Relaxed point defects in Ba2MgZn3As4 (P42/mcm)

Each is one defect in a periodic cell, named by the atoms that it adds and removes. Nearby atoms may have rearranged, and its site needn't be the most stable one. Unless it was free, the lattice is the bulk crystal's, which may come from another functional.

Zn in place of one As atom (As63Ba32Mg16Zn49, charge +3), relaxed in r2SCAN+rVV10:
160
Lattice="-11.7123 -11.7123 0 11.7123 -11.7123 0 0 -11.7123 13.5992" pbc="T T T"
Ba 7.332 -16.094 0.01
As 1.488 -13.205 1.834
As -1.49 -10.23 1.838
As 4.373 -10.228 1.827
As 1.488 -7.342 1.831
As -1.467 -21.935 1.899
As -4.361 -19.075 1.851
As 1.47 -19.101 1.898
As -7.355 -16.076 1.856
As -1.469 -16.091 1.854
As 4.345 -16.108 1.872
As -10.215 -13.183 1.892
As -4.368 -13.195 1.86
As 7.355 -13.194 1.867
As -7.377 -10.253 1.881
As -4.382 -7.372 1.872
As -1.477 -4.363 1.868
Zn -0.12 -20.418 3.32
Zn 3.045 -20.389 3.253
Zn -2.939 -17.566 3.328
Zn -5.846 -14.66 3.335
Zn -8.709 -11.82 3.312
Mg -0.056 -23.485 3.36
Zn -2.992 -20.498 3.417
Mg -5.874 -17.588 3.385
Mg 5.83 -17.598 3.386
Mg -0.007 -17.544 3.431
Zn 2.907 -17.524 3.441
Zn -8.79 -14.69 3.419
Zn -2.914 -14.635 3.389
Zn -0.001 -14.629 3.383
Zn 2.917 -14.62 3.382
Zn 5.833 -14.644 3.396
Zn 8.772 -14.647 3.358
Mg -5.835 -11.725 3.431
Zn -2.924 -11.705 3.388
Mg -0.004 -11.715 3.373
Zn 2.918 -11.704 3.374
Mg 5.833 -11.717 3.385
Zn 8.746 -11.717 3.429
Zn -5.817 -8.809 3.42
Zn -2.911 -8.794 3.394
Zn -0.006 -8.789 3.376
Zn 2.912 -8.79 3.359
Zn 5.823 -8.794 3.386
Zn -2.939 -5.866 3.4
Mg -0.006 -5.878 3.389
Zn 2.913 -5.872 3.388
Zn -0.011 -2.964 3.431
As -4.413 -21.94 4.934
Zn 1.588 -21.845 4.902
As -7.372 -19.069 4.914
As -1.48 -19.097 4.941
As -10.241 -16.108 4.936
As -4.375 -16.086 4.903
As 1.471 -16.056 4.944
As 7.319 -16.088 4.917
As -7.401 -13.176 4.944
As -1.495 -13.195 4.917
As 4.341 -13.197 4.918
As -4.364 -10.228 4.944
As 1.474 -10.222 4.904
As -1.5 -7.354 4.923
As -1.48 -24.895 4.955
As 4.286 -19.137 4.959
Ba 7.377 -19.054 6.825
Ba -4.414 -19.048 6.805
Ba -7.332 -16.13 6.802
Ba -1.501 -16.054 6.802
Ba 4.378 -16.054 6.82
Ba 10.221 -16.121 6.805
Ba -4.338 -13.218 6.808
Ba 1.476 -13.186 6.798
Ba 7.308 -13.21 6.808
Ba -1.469 -10.241 6.793
Ba 4.361 -10.237 6.793
Ba 1.48 -7.355 6.799
Ba 1.476 -25.05 6.877
Ba 4.549 -21.967 6.935
Ba -1.616 -21.949 6.856
Ba 1.458 -18.881 6.921
As 1.471 -21.948 8.375
As 4.414 -24.952 8.63
As -1.505 -24.944 8.636
As -1.513 -19.028 8.628
As 4.396 -19.047 8.639
As 1.507 -27.825 8.677
As 7.391 -21.951 8.689
As -4.373 -21.941 8.673
As -7.339 -19.073 8.68
As 10.242 -19.076 8.68
As -4.359 -16.089 8.664
As 1.493 -16.06 8.686
As 7.354 -16.091 8.664
As -1.477 -13.21 8.683
As 4.371 -13.205 8.68
As 1.504 -10.234 8.699
Mg 0.01 -23.412 10.075
Zn 2.944 -23.438 10.07
Zn -0.011 -20.479 10.072
Zn 2.907 -20.513 10.071
Mg 0.002 -29.288 10.207
Zn -5.847 -26.357 10.196
Zn -2.937 -26.358 10.198
Zn -0.008 -26.355 10.181
Zn 2.951 -26.373 10.184
Zn -8.781 -23.44 10.224
Mg -5.854 -23.43 10.204
Zn -2.923 -23.442 10.192
Mg 5.868 -23.447 10.198
Zn -11.709 -20.508 10.218
Zn -8.783 -20.507 10.223
Zn -5.851 -20.5 10.207
Zn -2.94 -20.482 10.185
Zn 5.869 -20.497 10.195
Zn 8.796 -20.504 10.224
Zn -8.778 -17.586 10.214
Mg -5.852 -17.571 10.197
Zn -2.931 -17.57 10.205
Mg -0.022 -17.559 10.195
Zn 2.937 -17.571 10.196
Mg 5.862 -17.569 10.199
Zn 8.792 -17.574 10.195
Zn -5.844 -14.652 10.205
Zn -2.938 -14.648 10.201
Zn -0.011 -14.645 10.225
Zn 2.929 -14.64 10.217
Zn -2.921 -11.736 10.225
Mg 0 -11.722 10.215
As 1.494 -24.865 11.634
As -1.444 -21.925 11.642
As 4.295 -21.944 11.636
As 1.473 -19.121 11.641
As -1.496 -27.789 11.726
As 4.363 -27.795 11.736
As -4.368 -24.918 11.734
As 7.327 -24.929 11.748
As -4.37 -19.062 11.738
As 7.331 -19.065 11.733
As -1.509 -16.093 11.744
As 4.359 -16.095 11.731
As 1.479 -30.769 11.757
As 10.215 -21.952 11.759
As -7.334 -21.945 11.753
As 1.475 -13.22 11.76
Ba -1.5 -30.763 13.541
Ba 1.477 -27.765 13.547
Ba -7.324 -24.94 13.541
Ba -7.321 -19.033 13.522
Ba -4.372 -27.808 13.582
Ba -1.476 -24.903 13.56
Ba 4.361 -24.911 13.581
Ba -10.231 -21.957 13.56
Ba 1.469 -21.953 13.567
Ba -4.341 -21.95 13.553
Ba 7.301 -21.95 13.558
Ba -1.488 -19.063 13.59
Ba 4.358 -19.066 13.562
Ba 1.473 -16.126 13.56
Ba -1.498 -13.209 13.562

As in place of one Zn atom (As65Ba32Mg16Zn47, charge +1), relaxed in r2SCAN+rVV10:
160
Lattice="-11.7123 -11.7123 0 11.7123 -11.7123 0 0 -11.7123 13.5992" pbc="T T T"
Ba -4.37 -16.085 0.012
Ba -1.484 -13.199 0.006
Ba 1.484 -10.233 0.005
Ba 7.333 -10.238 0
Ba 4.378 -7.338 0
Ba 1.479 -4.381 0.001
As -1.491 -21.94 1.854
As -4.365 -19.058 1.862
As 1.469 -19.026 1.862
As -7.338 -16.085 1.866
As -1.47 -16.092 1.866
As 4.379 -16.068 1.85
As -10.216 -13.215 1.857
As -4.365 -13.199 1.868
As 1.495 -13.198 1.86
As 7.355 -13.204 1.868
As -7.306 -10.249 1.857
As -1.478 -10.225 1.864
As 4.377 -10.226 1.861
As 1.5 -7.35 1.865
As -4.344 -7.344 1.851
As -1.476 -4.37 1.867
Mg -0.018 -23.444 3.363
Zn -2.965 -20.506 3.394
Zn -0.112 -20.499 3.403
As 2.925 -20.492 3.397
Mg -5.862 -17.575 3.401
Zn -2.943 -17.565 3.396
Mg -0.018 -17.561 3.438
Mg 5.869 -17.557 3.356
Zn 8.786 -17.563 3.399
Zn 2.924 -17.458 3.392
Zn -8.792 -14.674 3.404
Zn -5.862 -14.647 3.399
Zn -2.923 -14.644 3.398
Zn -0.008 -14.634 3.395
Zn 2.926 -14.614 3.392
Zn 5.852 -14.633 3.398
Zn 8.79 -14.643 3.4
Zn 11.704 -14.649 3.404
Zn -8.794 -11.811 3.4
Mg -5.847 -11.731 3.432
Zn -2.93 -11.712 3.396
Mg -0.001 -11.715 3.4
Zn 2.921 -11.703 3.395
Mg 5.85 -11.717 3.395
Zn 8.77 -11.714 3.401
Zn -5.758 -8.781 3.391
Zn -2.904 -8.786 3.401
Zn 0 -8.786 3.399
Zn 2.934 -8.787 3.399
Zn 5.842 -8.785 3.4
Mg -0.001 -5.865 3.396
Zn 2.92 -5.862 3.401
As -1.495 -24.905 4.932
As 1.445 -21.957 4.942
As -4.387 -21.938 4.935
As -7.358 -19.057 4.936
As -1.518 -19.056 4.939
As 4.381 -19.021 4.935
As -10.24 -16.086 4.938
As -4.381 -16.079 4.929
As 1.474 -16.068 4.939
As 7.324 -16.086 4.927
As -7.359 -13.209 4.942
As -1.501 -13.198 4.931
As 4.352 -13.196 4.932
As -4.375 -10.223 4.941
As 1.477 -10.222 4.933
As -1.499 -7.343 4.935
Ba 1.484 -24.939 6.827
Ba -1.507 -21.947 6.823
Ba -4.375 -19.053 6.801
Ba 7.372 -19.056 6.823
Ba -7.332 -16.094 6.798
Ba -1.48 -16.088 6.797
Ba 4.376 -16.06 6.82
Ba 10.23 -16.087 6.789
Ba -4.371 -13.198 6.801
Ba 1.483 -13.192 6.799
Ba 7.342 -13.2 6.789
Ba -1.473 -10.238 6.795
Ba 4.376 -10.236 6.793
Ba 1.482 -7.342 6.798
Ba 4.399 -21.971 6.87
Ba 1.458 -19.03 6.867
As 1.5 -21.944 8.646
As 4.386 -19.057 8.641
As 1.505 -27.804 8.67
As -1.473 -24.92 8.665
As 4.388 -24.921 8.667
As -4.356 -21.942 8.667
As 7.366 -21.945 8.663
As -7.335 -19.067 8.678
As -1.473 -19.059 8.667
As 10.247 -19.062 8.673
As -4.349 -16.083 8.66
As 1.502 -16.081 8.663
As 7.364 -16.083 8.661
As -1.474 -13.207 8.663
As 4.385 -13.201 8.67
As 1.509 -10.224 8.677
Zn -2.915 -29.28 10.198
Mg 0.007 -29.278 10.208
Zn -5.842 -26.354 10.199
Zn -2.93 -26.352 10.199
Zn 0.006 -26.355 10.198
Zn 2.926 -26.352 10.195
Zn -8.771 -23.43 10.204
Mg -5.847 -23.424 10.204
Zn -2.917 -23.431 10.2
Mg 0.005 -23.422 10.193
Zn 2.94 -23.428 10.194
Mg 5.867 -23.425 10.202
Zn -11.702 -20.498 10.206
Zn -8.783 -20.499 10.216
Zn -5.845 -20.5 10.2
Zn -2.929 -20.497 10.196
Zn 0.01 -20.498 10.195
Zn 2.929 -20.491 10.181
Zn 5.867 -20.497 10.189
Zn 8.783 -20.496 10.196
Zn -8.774 -17.573 10.204
Mg -5.847 -17.562 10.191
Zn -2.916 -17.568 10.196
Mg 0.004 -17.562 10.202
Zn 2.941 -17.57 10.191
Mg 5.864 -17.564 10.189
Zn -5.842 -14.641 10.197
Zn -2.93 -14.64 10.197
Zn 0.005 -14.642 10.196
Zn 2.927 -14.64 10.196
Zn -2.917 -11.72 10.198
Mg 0.002 -11.713 10.193
As -1.496 -27.79 11.733
As 4.365 -27.787 11.726
As -4.371 -24.915 11.735
As 1.484 -24.908 11.726
As 7.341 -24.914 11.733
As -1.49 -21.934 11.726
As 4.359 -21.928 11.716
As 10.214 -21.938 11.728
As -4.369 -19.055 11.727
As 1.49 -19.059 11.719
As 7.334 -19.057 11.723
As -1.496 -16.077 11.73
As 4.362 -16.084 11.723
As 1.481 -13.205 11.729
As 1.483 -30.767 11.754
As -7.342 -21.941 11.751
Ba -10.249 -21.969 13.526
Ba -7.309 -19.03 13.524
Ba -1.51 -30.768 13.572
Ba 1.485 -27.774 13.571
Ba -7.334 -24.939 13.572
Ba 4.379 -24.903 13.592
Ba -4.344 -21.948 13.573
Ba -1.476 -19.05 13.592
Ba -4.37 -16.084 13.594
Ba -1.482 -13.197 13.591

One Zn vacancy (As64Ba32Mg16Zn47, charge -2), relaxed in r2SCAN+rVV10:
159
Lattice="-11.7123 -11.7123 0 11.7123 -11.7123 0 0 -11.7123 13.5992" pbc="T T T"
Ba 4.374 -19.049 0.02
Ba -4.364 -16.104 0.034
Ba 1.489 -16.122 0.046
Ba -7.349 -13.181 0.026
Ba -1.478 -13.224 0.02
Ba 10.225 -13.156 0.038
Ba -4.387 -10.236 0.022
Ba 1.486 -10.235 0.004
Ba 7.344 -10.229 0.031
Ba 4.387 -7.337 0.014
Ba -4.368 -4.37 0.001
Ba 1.476 -4.348 0.02
Ba 1.473 -21.91 0.088
Ba -1.468 -19.084 0.076
As -1.547 -21.979 1.783
As 1.572 -19.014 1.776
As -4.344 -19.049 1.897
As -7.347 -16.08 1.857
As -1.477 -16.125 1.903
As 4.413 -16.052 1.857
As -10.215 -13.159 1.898
As -4.351 -13.209 1.864
As 1.5 -13.213 1.873
As 7.312 -13.23 1.86
As -7.341 -10.228 1.89
As -1.477 -10.231 1.866
As 4.373 -10.225 1.872
As -4.348 -7.342 1.871
As 1.491 -7.345 1.87
As -1.477 -4.351 1.868
Zn 2.932 -17.587 3.321
Zn 8.779 -11.697 3.316
Zn 0.006 -26.294 3.402
Mg -0.001 -23.229 3.401
Zn -5.797 -20.499 3.4
Zn -2.703 -20.495 3.4
Zn 2.72 -20.496 3.4
Zn 5.817 -20.499 3.399
Mg -0.002 -17.785 3.399
Mg -5.861 -17.569 3.397
Mg 5.856 -17.568 3.402
Zn 8.782 -17.554 3.393
Zn -2.936 -14.673 3.402
Zn 0.004 -14.704 3.398
Zn 2.929 -14.668 3.411
Zn -8.781 -14.621 3.39
Zn -5.867 -14.643 3.403
Zn 5.847 -14.641 3.398
Zn 8.783 -14.618 3.4
Mg -5.857 -11.723 3.397
Zn -2.933 -11.721 3.404
Mg -0.004 -11.734 3.402
Zn 2.919 -11.715 3.4
Mg 5.852 -11.722 3.408
Zn -2.927 -8.787 3.4
Zn -0.008 -8.786 3.4
Zn 2.939 -8.787 3.401
Zn 2.919 -5.85 3.4
Mg -0.003 -5.846 3.399
Zn 2.93 -23.401 3.479
Zn -2.938 -17.576 3.49
As -1.497 -24.873 4.9
As -4.365 -21.944 4.91
As -7.362 -19.056 4.929
As 4.35 -19.054 4.905
As -10.233 -16.068 4.929
As -4.426 -16.05 4.949
As 1.474 -16.127 4.902
As 7.342 -16.073 4.937
As -7.321 -13.228 4.941
As -1.501 -13.217 4.928
As 4.343 -13.202 4.942
As -4.371 -10.225 4.93
As 1.469 -10.224 4.933
As -1.499 -7.337 4.931
As 1.547 -21.975 5.016
As -1.573 -19.01 5.028
Ba -1.47 -21.915 6.715
Ba 1.473 -19.085 6.726
Ba -1.477 -27.771 6.777
Ba -4.361 -24.894 6.774
Ba 1.485 -24.87 6.759
Ba 4.366 -21.942 6.77
Ba -4.378 -19.054 6.781
Ba -10.225 -19.05 6.802
Ba 7.322 -19.048 6.784
Ba -7.345 -16.086 6.801
Ba -1.488 -16.12 6.758
Ba 4.364 -16.106 6.769
Ba -4.368 -13.198 6.803
Ba 1.474 -13.224 6.785
Ba -1.485 -10.237 6.798
Ba 4.386 -10.234 6.781
As 10.228 -19.043 8.641
As 1.509 -10.24 8.646
As 1.498 -27.791 8.663
As -1.475 -24.914 8.664
As 4.378 -24.914 8.67
As -4.351 -21.943 8.667
As 1.491 -21.93 8.691
As 7.358 -21.937 8.663
As -7.333 -19.065 8.668
As -1.469 -19.078 8.69
As 4.377 -19.061 8.665
As -4.352 -16.087 8.67
As 1.501 -16.092 8.663
As 7.357 -16.083 8.663
As -1.472 -13.21 8.664
As 4.38 -13.209 8.665
Zn -2.922 -29.284 10.202
Mg -0.003 -29.278 10.196
Zn -5.849 -26.354 10.2
Zn -2.93 -26.353 10.2
Zn 0.003 -26.353 10.201
Zn 2.919 -26.352 10.199
Zn -8.776 -23.429 10.202
Mg -5.853 -23.425 10.201
Zn -2.922 -23.432 10.201
Mg -0.002 -23.423 10.204
Zn 2.929 -23.427 10.204
Mg 5.86 -23.416 10.199
Zn -8.795 -20.502 10.197
Zn -5.849 -20.501 10.201
Zn -2.926 -20.509 10.21
Zn 0.001 -20.503 10.229
Zn 2.919 -20.491 10.203
Zn 5.864 -20.493 10.199
Zn 8.785 -20.485 10.188
Zn -8.785 -17.578 10.201
Mg -5.853 -17.57 10.2
Zn -2.915 -17.577 10.202
Mg 0.008 -17.571 10.203
Zn 2.937 -17.573 10.199
Mg 5.859 -17.565 10.199
Zn -5.848 -14.64 10.2
Zn -2.928 -14.639 10.2
Zn 0.011 -14.64 10.199
Zn 2.92 -14.641 10.2
Zn -2.915 -11.712 10.198
Mg 0.008 -11.706 10.197
Zn -0.001 -8.778 10.169
As 1.469 -30.782 11.714
As -1.497 -27.798 11.736
As 4.357 -27.794 11.728
As -4.376 -24.918 11.74
As 1.477 -24.92 11.74
As 7.339 -24.909 11.732
As -7.356 -21.937 11.732
As 4.36 -21.933 11.731
As 10.223 -21.92 11.705
As -4.374 -19.061 11.736
As 7.341 -19.057 11.737
As -1.492 -16.075 11.733
As 4.36 -16.079 11.733
As 1.48 -13.195 11.739
As -1.505 -21.955 11.756
As 1.488 -19.047 11.756
Ba 4.371 -24.909 13.595
Ba -1.484 -19.05 13.595

One Mg vacancy (As64Ba32Mg15Zn48, charge -2), relaxed in r2SCAN+rVV10:
159
Lattice="-11.7123 -11.7123 0 11.7123 -11.7123 0 0 -11.7123 13.5992" pbc="T T T"
Ba -1.483 -19.082 0.036
Ba 4.358 -19.066 0.004
Ba -4.375 -16.087 0
Ba 1.481 -16.101 0.005
Ba 7.356 -16.068 0.012
Ba -7.371 -13.195 0.035
Ba 4.391 -13.192 -0.001
Ba -4.39 -10.23 0.005
Ba 7.371 -10.229 0.04
Ba -1.482 -7.321 0
Ba 1.483 -4.341 0.04
Ba 1.449 -21.976 0.147
Ba 10.264 -13.161 0.142
As -1.484 -21.939 1.847
As -7.313 -16.105 1.849
As -10.217 -13.206 1.849
As 1.506 -19.064 1.878
As -4.387 -19.031 1.853
As -1.48 -16.083 1.866
As 4.373 -16.078 1.856
As -4.365 -13.199 1.868
As 1.496 -13.202 1.867
As 7.361 -13.211 1.884
As -7.352 -10.209 1.88
As -1.482 -10.224 1.86
As 4.378 -10.226 1.865
As -4.359 -7.347 1.862
As 1.494 -7.342 1.867
As -1.495 -4.352 1.885
Zn -2.921 -20.515 3.322
Zn -8.805 -14.633 3.332
Zn -0.01 -26.16 3.399
Zn -2.745 -23.424 3.397
Zn 2.727 -23.422 3.396
Zn -0.007 -20.686 3.392
Zn -5.853 -20.494 3.401
Zn 5.837 -20.495 3.394
Zn -8.788 -17.552 3.397
Mg -5.86 -17.571 3.406
Zn -2.94 -17.575 3.402
Mg -0.005 -17.611 3.398
Zn 2.922 -17.573 3.393
Mg 5.851 -17.573 3.387
Zn 8.775 -17.554 3.392
Zn -5.876 -14.643 3.401
Zn -2.93 -14.644 3.395
Zn -0.008 -14.649 3.399
Zn 2.935 -14.644 3.4
Zn 5.859 -14.645 3.394
Mg -5.9 -11.715 3.395
Zn -2.945 -11.71 3.397
Mg -0.005 -11.716 3.397
Zn 2.929 -11.708 3.396
Mg 5.889 -11.715 3.398
Zn -2.928 -8.783 3.399
Zn -0.006 -8.776 3.395
Zn 2.935 -8.781 3.395
Mg -0.004 -5.823 3.395
Zn 2.905 -20.505 3.462
Zn 8.787 -14.625 3.47
As -1.506 -24.914 4.949
As -4.372 -21.922 4.913
As 1.474 -21.933 4.943
As -7.361 -19.054 4.935
As -1.517 -19.067 4.91
As 4.376 -19.029 4.94
As -10.229 -16.068 4.913
As -4.381 -16.074 4.935
As 1.472 -16.08 4.927
As 7.303 -16.105 4.944
As -7.373 -13.21 4.909
As -1.503 -13.198 4.932
As 4.357 -13.195 4.928
As -4.385 -10.224 4.926
As 1.475 -10.219 4.93
As -1.499 -7.34 4.927
Ba -1.452 -21.975 6.644
Ba 1.444 -24.872 6.65
Ba -7.322 -21.942 6.789
Ba 4.34 -21.942 6.753
Ba -4.359 -19.065 6.787
Ba 1.482 -19.083 6.759
Ba 7.336 -19.051 6.798
Ba -10.232 -19.034 6.793
Ba -7.358 -16.067 6.782
Ba -1.481 -16.102 6.789
Ba 4.375 -16.09 6.795
Ba 10.228 -16.055 6.753
Ba -4.392 -13.191 6.795
Ba 1.486 -13.198 6.806
Ba 7.368 -13.196 6.76
Ba -1.485 -10.228 6.802
As 1.497 -27.787 8.66
As -1.472 -24.914 8.67
As 4.373 -24.91 8.659
As -4.345 -21.943 8.659
As 1.501 -21.941 8.67
As 7.354 -21.94 8.658
As -7.332 -19.06 8.665
As -1.47 -19.066 8.659
As 4.379 -19.064 8.666
As 10.238 -19.056 8.659
As -4.353 -16.081 8.664
As 1.503 -16.088 8.658
As 7.362 -16.082 8.665
As -1.476 -13.206 8.656
As 4.386 -13.204 8.66
As 1.504 -10.226 8.655
Zn -2.917 -29.284 10.198
Mg 0.005 -29.277 10.197
Zn -5.847 -26.35 10.196
Zn -2.927 -26.348 10.198
Zn 0.007 -26.348 10.195
Zn 2.922 -26.345 10.188
Zn -8.777 -23.429 10.2
Mg -5.851 -23.42 10.196
Zn -2.917 -23.427 10.195
Mg 0.005 -23.42 10.192
Zn 2.935 -23.426 10.196
Mg 5.861 -23.421 10.197
Zn -11.705 -20.497 10.198
Zn -8.791 -20.499 10.203
Zn -5.848 -20.5 10.197
Zn -2.926 -20.496 10.188
Zn 0.009 -20.496 10.194
Zn 2.922 -20.498 10.2
Zn 5.865 -20.497 10.198
Zn 8.784 -20.497 10.193
Zn -8.781 -17.571 10.197
Mg -5.852 -17.563 10.196
Zn -2.913 -17.57 10.197
Mg 0.004 -17.564 10.196
Zn 2.936 -17.572 10.197
Mg 5.861 -17.565 10.197
Zn -5.849 -14.632 10.195
Zn -2.927 -14.635 10.204
Zn 0.009 -14.637 10.198
Zn 2.923 -14.636 10.194
Zn -2.917 -11.715 10.199
Mg 0.005 -11.709 10.2
As 1.477 -30.776 11.736
As -1.495 -27.795 11.732
As 4.36 -27.789 11.725
As -4.378 -24.912 11.736
As 1.483 -24.913 11.74
As 7.346 -24.907 11.736
As -7.359 -21.939 11.731
As -1.497 -21.933 11.734
As 4.366 -21.935 11.733
As 10.219 -21.937 11.72
As -4.373 -19.056 11.73
As 1.481 -19.051 11.736
As 7.341 -19.059 11.731
As -1.49 -16.071 11.731
As 4.359 -16.077 11.726
As 1.48 -13.198 11.726
Ba -1.486 -24.91 13.586
Ba 1.486 -21.939 13.593
Ba 4.376 -19.049 13.594
